Relaxed crystal structures

MgScAlO4 (Imma), relaxed in HSE06:
{"group": "Imma", "cell": {"a": 6.06, "b": 5.856, "c": 8.415}, "sites": [["Al", "4a", 0, 0, 0], ["Sc", "4d", 0.25, 0.25, 0.75], ["Mg", "4e", 0, 0.25, 0.371], ["O", "8h", 0, 0.9877, 0.2276], ["O", "8i", 0.2171, 0.25, -0.0019]]}

MgAl2O4 (Fd-3m), relaxed in PBE0:
{"group": "Fd-3m", "origin": 2, "cell": {"a": 8.077}, "sites": [["Mg", "8a", 0.125, 0.125, 0.125], ["Al", "16d", 0.5, 0.5, 0.5], ["O", "32e", 0.2636, 0.2636, 0.2636]]}

BaAl2O(BO3)2 (R32), relaxed in HSE06:
{"group": "R32", "cell": {"a": 5.006, "c": 24.682}, "sites": [["Ba", "3a", 0, 0, 0], ["Al", "6c", 0, 0, 0.432], ["B", "6c", 0, 0, 0.2625], ["O", "3b", 0, 0, 0.5], ["O", "18f", 0.0276, 0.5797, 0.9321]]}
